Relaxed crystal structures

MnRuIrBe (P4mm), relaxed in r2SCANh:
{"group": "P4mm", "cell": {"a": 2.885, "c": 5.878}, "sites": [["Mn", "1a", 0, 0, 0], ["Ru", "1b", 0.5, 0.5, 0.2653], ["Be", "1a", 0, 0, 0.513], ["Ir", "1b", 0.5, 0.5, 0.7215]]}

VCr3Ru4Pt3Be3 (P4mm), relaxed in r2SCAN:
{"group": "P4mm", "cell": {"a": 2.847, "c": 21.697}, "sites": [["Pt", "1b", 0.5, 0.5, 0], ["Cr", "1a", 0, 0, 0.0843], ["Pt", "1b", 0.5, 0.5, 0.1706], ["Be", "1a", 0, 0, 0.2342], ["Ru", "1b", 0.5, 0.5, 0.2987], ["V", "1a", 0, 0, 0.3672], ["Ru", "1b", 0.5, 0.5, 0.4365], ["Be", "1a", 0, 0, 0.4991], ["Ru", "1b", 0.5, 0.5, 0.5623], ["Cr", "1a", 0, 0, 0.6318], ["Ru", "1b", 0.5, 0.5, 0.7013], ["Be", "1a", 0, 0, 0.7659], ["Pt", "1b", 0.5, 0.5, 0.8293], ["Cr", "1a", 0, 0, 0.9156]]}

VCr3Ru4Pt3Be3 (Pmm2), relaxed in r2SCAN:
{"group": "Pmm2", "cell": {"a": 2.81, "b": 5.688, "c": 21.673}, "sites": [["V", "2g", 0, 0.2203, 0], ["Pt", "1c", 0.5, 0, 0.0914], ["Pt", "1d", 0.5, 0.5, 0.0844], ["Be", "2g", 0, 0.2582, 0.1517], ["Pt", "1c", 0.5, 0, 0.2212], ["Pt", "1d", 0.5, 0.5, 0.2189], ["Be", "2g", 0, 0.2495, 0.2858], ["Pt", "1c", 0.5, 0, 0.3514], ["Pt", "1d", 0.5, 0.5, 0.3495], ["Be", "2g", 0, 0.2402, 0.4182], ["Ru", "1c", 0.5, 0, 0.4834], ["Ru", "1d", 0.5, 0.5, 0.4767], ["Cr", "2g", 0, 0.2693, 0.551], ["Ru", "1c", 0.5, 0, 0.6169], ["Ru", "1d", 0.5, 0.5, 0.6325], ["Cr", "2g", 0, 0.2091, 0.7021], ["Ru", "1c", 0.5, 0, 0.7886], ["Ru", "1d", 0.5, 0.5, 0.7642], ["Cr", "2g", 0, 0.2939, 0.8506], ["Ru", "1c", 0.5, 0, 0.9199], ["Ru", "1d", 0.5, 0.5, 0.9394]]}
